Relaxed structures: P6/mmm NbAu2(10-10) on P63/mcm Y5Si3(10-10)

12 cells of NbAu2(10-10) on 3 of Y5Si3(10-10), with [0001] along [1-210]; the film is strained by +2.9% and +2.9% in the plane and −2.1% along its normal. The learned potential PET-MAD placed the film on the substrate, for up to three pairs of terminations. DFT then relaxed up to 6 Å on each side of the interface, with the rest of the substrate held and the rest of the film rigid, and the same atoms of each slab alone.

The interface (72 Au, 36 Nb, 36 Si and 60 Y atoms), relaxed in r2SCAN+rVV10:
204
Lattice="0 8.4368 0 -19.1333 0 0 0 0 38.4" pbc="T T F"
Si -14.342 2.404 6.685
Si -7.964 2.404 6.685
Si -1.586 2.404 6.685
Si -17.525 6.027 6.688
Si -11.147 6.027 6.688
Si -4.77 6.027 6.688
Y -15.945 0.005 7.095
Y -9.567 0.005 7.095
Y -3.189 0.005 7.095
Y -12.757 8.428 7.095
Y -6.379 8.428 7.095
Y -0.001 8.428 7.095
Y -17.554 3.236 7.526
Y -11.176 3.236 7.526
Y -4.799 3.236 7.526
Y -14.369 5.195 7.525
Y -7.991 5.195 7.525
Y -1.613 5.195 7.525
Si -17.543 0.955 9.453
Si -11.165 0.955 9.453
Si -4.787 0.955 9.453
Y -14.352 2.166 9.486
Y -7.975 2.166 9.486
Y -1.597 2.166 9.486
Y -17.54 6.266 9.485
Y -11.162 6.266 9.485
Y -4.785 6.266 9.485
Si -14.356 7.477 9.452
Si -7.978 7.477 9.452
Si -1.6 7.477 9.452
Y -17.543 3.198 11.239
Y -11.165 3.198 11.239
Y -4.788 3.198 11.239
Y -14.349 5.238 11.238
Y -7.971 5.238 11.238
Y -1.594 5.238 11.238
Y -15.944 0 11.894
Y -12.756 0 11.894
Y -9.567 0 11.894
Y -6.378 0 11.894
Y -3.189 0 11.894
Y 0 0 11.894
Si -14.35 2.557 12.337
Si -7.972 2.557 12.337
Si -1.594 2.557 12.337
Si -17.539 5.88 12.337
Si -11.161 5.88 12.337
Si -4.783 5.88 12.337
Si -17.539 1.662 13.887
Si -11.161 1.662 13.887
Si -4.783 1.662 13.887
Si -14.35 6.775 13.887
Si -7.972 6.775 13.887
Si -1.594 6.775 13.887
Y -15.944 4.218 14.33
Y -12.756 4.218 14.33
Y -9.567 4.218 14.33
Y -6.378 4.218 14.33
Y -3.189 4.218 14.33
Y 0 4.218 14.33
Y -7.97 1.039 14.98
Y -14.373 1.06 15.007
Y -1.57 1.06 15.008
Y -17.538 7.399 14.98
Y -11.137 7.377 15.007
Y -4.806 7.378 15.007
Y -11.084 2.007 16.74
Y -4.854 2.002 16.748
Y -17.537 2.131 16.703
Si -14.563 3.315 16.729
Si -1.375 3.313 16.731
Si -10.939 5.125 16.732
Si -4.995 5.123 16.728
Y -7.97 6.308 16.703
Y -14.424 6.436 16.747
Y -1.519 6.432 16.74
Si -7.972 3.306 16.787
Si -17.538 5.133 16.788
Y -7.964 1.038 18.583
Y -17.538 7.403 18.583
Y -12.751 4.223 18.667
Y -3.184 4.218 18.668
Y -14.595 1.15 19.007
Y -1.338 1.152 19.001
Y -10.901 7.29 19.002
Y -5.025 7.29 19.005
Si -17.53 1.737 19.437
Y -9.687 4.03 19.415
Y -6.257 4.048 19.392
Y -15.822 4.397 19.394
Y -0.119 4.407 19.413
Si -7.961 6.705 19.437
Si -11.583 1.586 19.611
Si -2.011 6.855 19.613
Si -4.379 1.586 19.656
Si -13.938 6.856 19.651
Nb -12.832 2.84 21.432
Nb -3.04 2.839 21.428
Nb -12.606 5.604 21.427
Nb -3.266 5.603 21.432
Nb -12.721 0.008 21.452
Nb -3.154 8.435 21.452
Nb -17.51 0.164 21.552
Nb -7.932 2.647 21.56
Nb -17.502 5.797 21.56
Nb -7.942 8.279 21.552
Nb -17.51 2.901 21.674
Nb -7.944 5.542 21.674
Au -10.309 1.362 22.417
Au -5.557 1.362 22.408
Au -15.125 7.081 22.407
Au -0.744 7.082 22.419
Au -15.108 1.448 22.459
Au -0.771 1.447 22.463
Au -10.318 4.162 22.496
Au -5.559 4.165 22.489
Au -15.126 4.278 22.489
Au -0.751 4.281 22.496
Au -10.337 6.997 22.462
Au -5.542 6.996 22.459
Au -12.7 1.411 23.94
Au -3.175 1.41 23.94
Au -12.742 7.034 23.939
Au -3.134 7.032 23.94
Au -7.932 1.313 23.988
Au -17.502 1.471 24.013
Au -7.936 4.115 24.014
Au -12.723 4.223 23.955
Au -3.156 4.221 23.955
Au -17.503 4.329 24.014
Au -7.936 6.973 24.013
Au -17.498 7.13 23.989
Nb -15.092 0.031 25.183
Nb -0.782 0.032 25.185
Nb -15.105 2.845 25.19
Nb -10.359 2.801 25.181
Nb -5.512 2.801 25.179
Nb -0.767 2.845 25.189
Nb -15.08 5.644 25.179
Nb -10.334 5.601 25.189
Nb -5.538 5.6 25.19
Nb -0.792 5.643 25.181
Nb -10.348 8.413 25.184
Nb -5.526 8.414 25.182
Au -17.504 1.413 26.621
Au -12.72 1.413 26.621
Au -7.937 1.413 26.621
Au -3.154 1.413 26.621
Au -17.504 4.225 26.621
Au -12.72 4.225 26.621
Au -7.937 4.225 26.621
Au -3.154 4.225 26.621
Au -17.504 7.037 26.621
Au -12.72 7.037 26.621
Au -7.937 7.037 26.621
Au -3.154 7.037 26.621
Au -15.113 1.408 27.825
Au -10.329 1.408 27.825
Au -5.546 1.408 27.825
Au -0.763 1.408 27.825
Au -15.113 4.22 27.825
Au -10.329 4.22 27.825
Au -5.546 4.22 27.825
Au -0.763 4.22 27.825
Au -15.113 7.033 27.825
Au -10.329 7.033 27.825
Au -5.546 7.033 27.825
Au -0.763 7.033 27.825
Nb -17.495 0.007 29.219
Nb -12.712 0.007 29.219
Nb -7.928 0.007 29.219
Nb -3.145 0.007 29.219
Nb -17.495 2.82 29.219
Nb -12.712 2.82 29.219
Nb -7.928 2.82 29.219
Nb -3.145 2.82 29.219
Nb -17.495 5.632 29.219
Nb -12.712 5.632 29.219
Nb -7.928 5.632 29.219
Nb -3.145 5.632 29.219
Au -15.109 1.412 30.479
Au -10.326 1.412 30.479
Au -5.542 1.412 30.479
Au -0.759 1.412 30.479
Au -15.109 4.225 30.479
Au -10.326 4.225 30.479
Au -5.542 4.225 30.479
Au -0.759 4.225 30.479
Au -15.109 7.037 30.479
Au -10.326 7.037 30.479
Au -5.542 7.037 30.479
Au -0.759 7.037 30.479
Au -17.503 1.422 31.758
Au -12.72 1.422 31.758
Au -7.936 1.422 31.758
Au -3.153 1.422 31.758
Au -17.503 4.234 31.758
Au -12.72 4.234 31.758
Au -7.936 4.234 31.758
Au -3.153 4.234 31.758
Au -17.503 7.046 31.758
Au -12.72 7.046 31.758
Au -7.936 7.046 31.758
Au -3.153 7.046 31.758

The strained slab of P6/mmm NbAu2(10-10) alone (72 Au and 36 Nb atoms), relaxed in r2SCAN+rVV10:
108
Lattice="0 8.4368 0 -19.1333 0 0 0 0 24" pbc="T T F"
Nb -17.491 0.02 6.898
Nb -12.708 0.021 6.896
Nb -7.924 0.015 6.899
Nb -3.141 0.019 6.898
Nb -17.491 2.831 6.897
Nb -12.707 2.825 6.897
Nb -7.924 2.836 6.897
Nb -3.141 2.831 6.897
Nb -17.491 5.641 6.898
Nb -12.708 5.646 6.899
Nb -7.924 5.641 6.896
Nb -3.141 5.642 6.897
Au -15.1 1.424 7.717
Au -10.315 1.424 7.716
Au -5.533 1.424 7.715
Au -0.75 1.424 7.716
Au -15.099 4.237 7.715
Au -10.317 4.236 7.716
Au -5.532 4.236 7.717
Au -0.749 4.236 7.717
Au -15.1 7.048 7.716
Au -10.316 7.049 7.716
Au -5.532 7.049 7.716
Au -0.749 7.049 7.716
Au -17.491 1.425 9.281
Au -12.707 1.425 9.281
Au -7.924 1.425 9.28
Au -3.141 1.425 9.28
Au -17.49 4.237 9.281
Au -12.708 4.237 9.28
Au -7.925 4.238 9.281
Au -3.141 4.237 9.281
Au -17.491 7.05 9.28
Au -7.924 7.05 9.281
Au -3.141 7.05 9.28
Au -12.707 7.05 9.281
Nb -15.099 0.02 10.505
Nb -10.315 0.021 10.505
Nb -5.532 0.021 10.504
Nb -0.749 0.021 10.505
Nb -15.098 2.834 10.505
Nb -10.315 2.833 10.505
Nb -5.532 2.832 10.505
Nb -0.749 2.833 10.505
Nb -15.099 5.646 10.505
Nb -10.316 5.646 10.505
Nb -5.532 5.647 10.505
Nb -0.748 5.646 10.505
Au -17.49 1.435 11.928
Au -12.707 1.435 11.928
Au -7.923 1.435 11.928
Au -3.14 1.435 11.928
Au -17.49 4.247 11.928
Au -12.707 4.247 11.928
Au -7.923 4.247 11.928
Au -3.14 4.247 11.928
Au -17.49 7.059 11.928
Au -12.707 7.059 11.928
Au -7.923 7.059 11.928
Au -3.14 7.059 11.928
Au -15.099 1.43 13.132
Au -10.316 1.43 13.132
Au -5.532 1.43 13.132
Au -0.749 1.43 13.132
Au -15.099 4.242 13.132
Au -10.316 4.242 13.132
Au -5.532 4.242 13.132
Au -0.749 4.242 13.132
Au -15.099 7.054 13.132
Au -10.316 7.054 13.132
Au -5.532 7.054 13.132
Au -0.749 7.054 13.132
Nb -17.481 0.029 14.526
Nb -12.698 0.029 14.526
Nb -7.915 0.029 14.526
Nb -3.131 0.029 14.526
Nb -17.481 2.841 14.526
Nb -12.698 2.841 14.526
Nb -7.915 2.841 14.526
Nb -3.131 2.841 14.526
Nb -17.481 5.654 14.526
Nb -12.698 5.654 14.526
Nb -7.915 5.654 14.526
Nb -3.131 5.654 14.526
Au -15.096 1.434 15.786
Au -10.312 1.434 15.786
Au -5.529 1.434 15.786
Au -0.746 1.434 15.786
Au -15.096 4.246 15.786
Au -10.312 4.246 15.786
Au -5.529 4.246 15.786
Au -0.746 4.246 15.786
Au -15.096 7.059 15.786
Au -10.312 7.059 15.786
Au -5.529 7.059 15.786
Au -0.746 7.059 15.786
Au -17.49 1.444 17.065
Au -12.706 1.444 17.065
Au -7.923 1.444 17.065
Au -3.14 1.444 17.065
Au -17.49 4.256 17.065
Au -12.706 4.256 17.065
Au -7.923 4.256 17.065
Au -3.14 4.256 17.065
Au -17.49 7.068 17.065
Au -12.706 7.068 17.065
Au -7.923 7.068 17.065
Au -3.14 7.068 17.065

The interface (72 Au, 36 Nb, 36 Si and 60 Y atoms), relaxed in r2SCAN+rVV10:
204
Lattice="0 8.4368 0 -19.1333 0 0 0 0 38.4" pbc="T T F"
Y -14.351 1.085 6.903
Y -7.973 1.085 6.903
Y -1.595 1.085 6.903
Y -17.536 7.353 6.901
Y -11.158 7.353 6.901
Y -4.78 7.353 6.901
Y -19.13 4.222 7.476
Y -15.938 4.218 7.47
Y -12.753 4.222 7.476
Y -9.56 4.218 7.47
Y -6.375 4.222 7.476
Y -3.182 4.218 7.47
Si -17.533 1.629 7.745
Si -11.155 1.629 7.745
Si -4.778 1.629 7.745
Si -14.352 6.803 7.751
Si -7.974 6.803 7.751
Si -1.596 6.803 7.751
Si -14.349 2.568 9.403
Si -7.971 2.568 9.403
Si -1.594 2.568 9.403
Si -17.532 5.871 9.404
Si -11.155 5.871 9.404
Si -4.777 5.871 9.404
Y -19.131 -0.001 9.843
Y -15.941 0.003 9.845
Y -12.753 -0.001 9.843
Y -9.564 0.003 9.845
Y -6.375 -0.001 9.843
Y -3.186 0.003 9.845
Y -17.54 3.181 10.501
Y -11.162 3.181 10.501
Y -4.784 3.181 10.501
Y -14.352 5.257 10.501
Y -7.974 5.257 10.501
Y -1.596 5.257 10.501
Si -17.539 0.895 12.274
Si -11.161 0.895 12.274
Si -4.783 0.895 12.274
Y -14.35 2.165 12.274
Y -7.972 2.165 12.274
Y -1.594 2.165 12.274
Y -17.539 6.272 12.274
Y -11.161 6.272 12.274
Y -4.783 6.272 12.274
Si -14.35 7.542 12.274
Si -7.972 7.542 12.274
Si -1.594 7.542 12.274
Y -17.539 3.192 14.052
Y -11.161 3.192 14.052
Y -4.783 3.192 14.052
Y -14.35 5.245 14.052
Y -7.972 5.245 14.052
Y -1.594 5.245 14.052
Y -15.944 0 14.709
Y -12.756 0 14.709
Y -9.567 0 14.709
Y -6.378 0 14.709
Y -3.189 0 14.709
Y 0 0 14.709
Si -14.358 2.585 15.147
Si -7.898 2.602 15.086
Si -17.465 5.833 15.089
Si -4.786 5.85 15.144
Si -1.711 2.535 15.18
Si -11.276 5.901 15.18
Si -17.47 1.574 16.689
Si -7.907 6.861 16.687
Si -11.132 1.637 16.778
Si -4.761 1.725 16.8
Si -14.326 6.711 16.801
Si -1.563 6.795 16.777
Y -19.112 4.104 16.927
Y -9.544 4.326 16.925
Y -15.946 4.171 17.289
Y -12.716 4.151 17.322
Y -6.376 4.267 17.278
Y -3.148 4.285 17.327
Y -14.483 1.01 17.616
Y -8.13 1.177 17.57
Y -17.698 7.257 17.573
Y -4.921 7.425 17.609
Y -1.846 0.979 17.926
Y -11.399 7.45 17.927
Y -17.713 1.733 19.526
Si -0.836 3.36 19.507
Si -10.386 5.066 19.51
Y -8.124 6.684 19.526
Si -8.378 3.674 19.576
Si -17.957 4.743 19.59
Si -14.212 3.206 19.702
Si -4.662 5.233 19.697
Y -5.072 1.915 19.789
Y -14.627 6.516 19.791
Au -13.305 0.767 20.105
Au -3.744 7.662 20.099
Y -10.902 2.105 20.203
Y -1.338 6.329 20.206
Au -7.986 1.331 20.329
Au -17.54 7.086 20.333
Au -2.863 3.769 20.607
Au -12.415 4.665 20.611
Au -1.605 1.035 20.888
Au -11.162 7.399 20.89
Au -16.149 3.939 21.043
Au -6.588 4.484 21.051
Au -15.853 0.497 21.236
Au -6.288 7.941 21.246
Nb -18.829 3.118 22.094
Nb -9.272 5.291 22.089
Nb -13.918 2.637 22.376
Nb -4.352 5.777 22.372
Nb -18.525 0.138 22.459
Nb -8.791 2.756 22.543
Nb -18.356 5.656 22.54
Nb -8.956 8.284 22.46
Nb -3.983 0.195 22.592
Nb -13.553 8.216 22.59
Nb -4.301 2.907 22.687
Nb -13.876 5.504 22.681
Au -11.273 1.271 23.412
Au -11.457 4.013 23.358
Au -1.887 4.401 23.352
Au -1.704 7.143 23.413
Au -6.529 1.383 23.615
Au -1.777 1.583 23.627
Au -11.347 6.831 23.627
Au -16.099 7.03 23.61
Au -16.14 1.415 23.759
Au -16.2 4.196 23.751
Au -6.629 4.215 23.754
Au -6.572 6.996 23.76
Au -13.629 1.316 24.96
Au -8.966 1.31 24.973
Au -18.56 1.49 24.964
Au -4.158 1.476 25.041
Au -13.703 4.064 24.995
Au -9.118 4.152 24.953
Au -18.686 4.259 24.952
Au -4.131 4.348 24.996
Au -13.729 6.935 25.039
Au -8.994 6.92 24.962
Au -18.532 7.101 24.972
Au -4.061 7.095 24.96
Nb -16.139 2.8 26.295
Nb -11.356 2.8 26.295
Nb -6.572 2.8 26.295
Nb -1.789 2.8 26.295
Nb -16.139 5.612 26.295
Nb -11.356 5.612 26.295
Nb -6.572 5.612 26.295
Nb -1.789 5.612 26.295
Nb -16.139 8.424 26.295
Nb -11.356 8.424 26.295
Nb -6.572 8.424 26.295
Nb -1.789 8.424 26.295
Au -18.532 1.386 27.63
Au -13.749 1.386 27.63
Au -8.966 1.386 27.63
Au -4.182 1.386 27.63
Au -18.532 4.198 27.63
Au -13.749 4.198 27.63
Au -8.966 4.198 27.63
Au -4.182 4.198 27.63
Au -18.532 7.01 27.63
Au -13.749 7.01 27.63
Au -8.966 7.01 27.63
Au -4.182 7.01 27.63
Au -16.141 1.393 28.86
Au -11.358 1.393 28.86
Au -6.575 1.393 28.86
Au -1.791 1.393 28.86
Au -16.141 4.206 28.86
Au -11.358 4.206 28.86
Au -6.575 4.206 28.86
Au -1.791 4.206 28.86
Au -16.141 7.018 28.86
Au -11.358 7.018 28.86
Au -6.575 7.018 28.86
Au -1.791 7.018 28.86
Nb -18.537 2.79 30.216
Nb -13.754 2.79 30.216
Nb -8.971 2.79 30.216
Nb -4.187 2.79 30.216
Nb -18.537 5.603 30.216
Nb -13.754 5.603 30.216
Nb -8.971 5.603 30.216
Nb -4.187 5.603 30.216
Nb -18.537 8.415 30.216
Nb -13.754 8.415 30.216
Nb -8.971 8.415 30.216
Nb -4.187 8.415 30.216
Au -16.145 1.385 31.541
Au -11.362 1.385 31.541
Au -6.579 1.385 31.541
Au -1.796 1.385 31.541
Au -16.145 4.197 31.541
Au -11.362 4.197 31.541
Au -6.579 4.197 31.541
Au -1.796 4.197 31.541
Au -16.145 7.009 31.541
Au -11.362 7.009 31.541
Au -6.579 7.009 31.541
Au -1.796 7.009 31.541

The strained slab of P6/mmm NbAu2(10-10) alone (72 Au and 36 Nb atoms), relaxed in r2SCAN+rVV10:
108
Lattice="0 8.4368 0 -19.1333 0 0 0 0 25.6" pbc="T T F"
Au -13.549 1.458 7.156
Au -3.987 6.908 7.176
Au -12.914 4.411 7.4
Au -3.179 3.991 7.49
Au -16.253 1.434 7.901
Au -6.701 6.96 7.902
Au -6.667 1.322 7.966
Au -6.577 4.128 7.956
Au -16.096 4.266 7.95
Au -16.215 7.072 7.964
Au -1.164 2.009 8.05
Au -10.84 6.309 8.062
Nb -18.357 0.11 9.31
Nb -8.819 8.262 9.312
Nb -4.376 0.048 9.382
Nb -4.421 2.566 9.387
Nb -8.688 2.74 9.417
Nb -18.154 2.885 9.353
Nb -13.868 2.859 9.408
Nb -8.624 5.537 9.359
Nb -4.309 5.52 9.422
Nb -18.244 5.656 9.419
Nb -13.948 5.838 9.405
Nb -13.924 8.351 9.379
Au -11.303 1.435 9.886
Au -1.735 6.962 9.894
Au -11.266 4.196 10.151
Au -1.684 4.195 10.168
Au -1.841 1.237 10.536
Au -11.392 7.168 10.545
Au -6.64 1.319 10.732
Au -16.04 1.431 10.705
Au -16.031 4.24 10.732
Au -6.481 4.16 10.735
Au -6.481 6.967 10.702
Au -16.189 7.079 10.731
Au -9.169 1.34 11.836
Au -13.481 1.443 11.832
Au -3.946 4.144 11.848
Au -13.505 4.251 11.848
Au -3.919 6.956 11.83
Au -18.726 7.058 11.836
Au -4.157 1.333 11.921
Au -18.558 1.425 11.853
Au -18.589 4.244 11.86
Au -9.039 4.152 11.858
Au -8.987 6.971 11.863
Au -13.712 7.068 11.927
Nb -16.097 2.794 13.203
Nb -11.314 2.794 13.203
Nb -6.531 2.794 13.203
Nb -1.747 2.794 13.203
Nb -16.097 5.606 13.203
Nb -11.314 5.606 13.203
Nb -6.531 5.606 13.203
Nb -1.747 5.606 13.203
Nb -16.097 8.418 13.203
Nb -11.314 8.418 13.203
Nb -6.531 8.418 13.203
Nb -1.747 8.418 13.203
Au -18.491 1.38 14.538
Au -13.708 1.38 14.538
Au -8.924 1.38 14.538
Au -4.141 1.38 14.538
Au -18.491 4.192 14.538
Au -13.708 4.192 14.538
Au -8.924 4.192 14.538
Au -4.141 4.192 14.538
Au -18.491 7.005 14.538
Au -13.708 7.005 14.538
Au -8.924 7.005 14.538
Au -4.141 7.005 14.538
Au -16.1 1.387 15.768
Au -11.316 1.387 15.768
Au -6.533 1.387 15.768
Au -1.75 1.387 15.768
Au -16.1 4.2 15.768
Au -11.316 4.2 15.768
Au -6.533 4.2 15.768
Au -1.75 4.2 15.768
Au -16.1 7.012 15.768
Au -11.316 7.012 15.768
Au -6.533 7.012 15.768
Au -1.75 7.012 15.768
Nb -18.496 2.784 17.124
Nb -13.713 2.784 17.124
Nb -8.929 2.784 17.124
Nb -4.146 2.784 17.124
Nb -18.496 5.597 17.124
Nb -13.713 5.597 17.124
Nb -8.929 5.597 17.124
Nb -4.146 5.597 17.124
Nb -18.496 8.409 17.124
Nb -13.713 8.409 17.124
Nb -8.929 8.409 17.124
Nb -4.146 8.409 17.124
Au -16.104 1.379 18.448
Au -11.321 1.379 18.448
Au -6.537 1.379 18.448
Au -1.754 1.379 18.448
Au -16.104 4.191 18.448
Au -11.321 4.191 18.448
Au -6.537 4.191 18.448
Au -1.754 4.191 18.448
Au -16.104 7.003 18.448
Au -11.321 7.003 18.448
Au -6.537 7.003 18.448
Au -1.754 7.003 18.448

The interface (72 Au, 36 Nb, 36 Si and 60 Y atoms), relaxed in r2SCAN+rVV10:
204
Lattice="0 8.4368 0 -19.1333 0 0 0 0 38.4" pbc="T T F"
Y -14.351 1.085 6.876
Y -7.973 1.085 6.876
Y -1.595 1.085 6.876
Y -17.536 7.353 6.874
Y -11.158 7.353 6.874
Y -4.78 7.353 6.874
Y -19.13 4.222 7.449
Y -15.938 4.218 7.443
Y -12.753 4.222 7.449
Y -9.56 4.218 7.443
Y -6.375 4.222 7.449
Y -3.182 4.218 7.443
Si -17.533 1.629 7.718
Si -11.155 1.629 7.718
Si -4.778 1.629 7.718
Si -14.352 6.803 7.724
Si -7.974 6.803 7.724
Si -1.596 6.803 7.724
Si -14.349 2.568 9.376
Si -7.971 2.568 9.376
Si -1.594 2.568 9.376
Si -17.532 5.871 9.377
Si -11.155 5.871 9.377
Si -4.777 5.871 9.377
Y -19.131 -0.001 9.816
Y -15.941 0.003 9.818
Y -12.753 -0.001 9.816
Y -9.564 0.003 9.818
Y -6.375 -0.001 9.816
Y -3.186 0.003 9.818
Y -17.54 3.181 10.474
Y -11.162 3.181 10.474
Y -4.784 3.181 10.474
Y -14.352 5.257 10.475
Y -7.974 5.257 10.475
Y -1.596 5.257 10.475
Si -17.539 0.895 12.247
Si -11.161 0.895 12.247
Si -4.783 0.895 12.247
Y -14.35 2.165 12.247
Y -7.972 2.165 12.247
Y -1.594 2.165 12.247
Y -17.539 6.272 12.247
Y -11.161 6.272 12.247
Y -4.783 6.272 12.247
Si -14.35 7.542 12.247
Si -7.972 7.542 12.247
Si -1.594 7.542 12.247
Y -17.539 3.192 14.025
Y -11.161 3.192 14.025
Y -4.783 3.192 14.025
Y -14.35 5.245 14.025
Y -7.972 5.245 14.025
Y -1.594 5.245 14.025
Y -15.944 0 14.682
Y -12.756 0 14.682
Y -9.567 0 14.682
Y -6.378 0 14.682
Y -3.189 0 14.682
Y 0 0 14.682
Si -1.595 2.51 15.12
Si -14.251 2.562 15.1
Si -8.075 2.562 15.1
Si -17.64 5.875 15.1
Si -11.161 5.927 15.12
Si -4.685 5.875 15.1
Si -17.455 1.627 16.682
Si -4.868 1.626 16.682
Si -11.162 1.696 16.675
Si -1.595 6.743 16.675
Si -14.434 6.812 16.682
Si -7.887 6.812 16.682
Y -15.945 4.22 16.895
Y -6.38 4.218 16.895
Y -3.171 3.932 17.162
Y -0.021 3.93 17.163
Y -12.737 4.505 17.16
Y -9.587 4.512 17.168
Y -14.118 1.01 17.744
Y -8.209 1.009 17.745
Y -17.774 7.43 17.744
Y -4.55 7.429 17.744
Y -1.596 0.872 17.993
Y -11.166 7.567 17.993
Si -14.177 3.298 19.249
Si -17.715 5.143 19.25
Si -4.61 5.142 19.25
Si -8.147 3.297 19.25
Y -16.773 2.156 19.532
Y -5.552 2.152 19.533
Y -11.163 2.358 19.5
Y -1.597 6.08 19.5
Y -15.118 6.285 19.532
Y -7.205 6.288 19.534
Si -1.597 3.022 19.879
Si -11.164 5.417 19.879
Nb -18.92 1.167 21.155
Nb -3.407 1.167 21.157
Nb -13.636 1.603 21.238
Nb -8.691 1.6 21.238
Nb -18.257 6.84 21.237
Nb -4.07 6.841 21.238
Nb -12.971 7.276 21.153
Nb -9.359 7.276 21.151
Nb -18.587 4.028 21.335
Nb -3.739 4.028 21.335
Nb -13.306 4.413 21.335
Nb -9.022 4.414 21.334
Au -15.947 0.002 21.718
Au -6.381 0.001 21.729
Au -15.967 2.802 22.338
Au -6.36 2.802 22.338
Au -15.927 5.639 22.338
Au -6.399 5.637 22.338
Au -11.163 2.914 22.47
Au -1.596 5.527 22.471
Au -11.164 0.223 22.583
Au -1.595 8.219 22.581
Au -1.596 2.705 22.663
Au -11.164 5.737 22.663
Au -13.749 0.071 23.706
Au -8.58 0.07 23.706
Au -18.144 8.371 23.706
Au -4.179 8.371 23.708
Au -18.27 2.704 23.803
Au -4.056 2.704 23.803
Au -13.602 2.888 23.793
Au -8.724 2.888 23.793
Au -18.291 5.555 23.793
Au -4.035 5.554 23.793
Au -13.624 5.738 23.803
Au -8.703 5.737 23.802
Nb -15.957 1.439 25.048
Nb -6.37 1.438 25.047
Nb -15.947 4.221 25.041
Nb -6.38 4.221 25.042
Nb -15.936 7.004 25.049
Nb -6.391 7.005 25.047
Nb -1.597 1.323 25.097
Nb -11.164 1.504 25.097
Nb -11.164 4.246 25.1
Nb -1.596 4.199 25.1
Nb -1.597 6.94 25.096
Nb -11.162 7.12 25.097
Au -18.339 0.007 26.449
Au -13.556 0.007 26.449
Au -8.772 0.007 26.449
Au -3.989 0.007 26.449
Au -18.339 2.819 26.449
Au -13.556 2.819 26.449
Au -8.772 2.819 26.449
Au -3.989 2.819 26.449
Au -18.339 5.632 26.449
Au -13.556 5.632 26.449
Au -8.772 5.632 26.449
Au -3.989 5.632 26.449
Au -15.948 0.002 27.653
Au -11.164 0.002 27.653
Au -6.381 0.002 27.653
Au -1.598 0.002 27.653
Au -15.948 2.815 27.653
Au -11.164 2.815 27.653
Au -6.381 2.815 27.653
Au -1.598 2.815 27.653
Au -15.948 5.627 27.653
Au -11.164 5.627 27.653
Au -6.381 5.627 27.653
Au -1.598 5.627 27.653
Nb -18.33 1.414 29.047
Nb -13.547 1.414 29.047
Nb -8.764 1.414 29.047
Nb -3.98 1.414 29.047
Nb -18.33 4.226 29.047
Nb -13.547 4.226 29.047
Nb -8.764 4.226 29.047
Nb -3.98 4.226 29.047
Nb -18.33 7.039 29.047
Nb -13.547 7.039 29.047
Nb -8.764 7.039 29.047
Nb -3.98 7.039 29.047
Au -15.944 0.007 30.307
Au -11.161 0.007 30.307
Au -6.378 0.007 30.307
Au -1.594 0.007 30.307
Au -15.944 2.819 30.307
Au -11.161 2.819 30.307
Au -6.378 2.819 30.307
Au -1.594 2.819 30.307
Au -15.944 5.631 30.307
Au -11.161 5.631 30.307
Au -6.378 5.631 30.307
Au -1.594 5.631 30.307
Au -18.338 0.016 31.586
Au -13.555 0.016 31.586
Au -8.772 0.016 31.586
Au -3.988 0.016 31.586
Au -18.338 2.828 31.586
Au -13.555 2.828 31.586
Au -8.772 2.828 31.586
Au -3.988 2.828 31.586
Au -18.338 5.641 31.586
Au -13.555 5.641 31.586
Au -8.772 5.641 31.586
Au -3.988 5.641 31.586
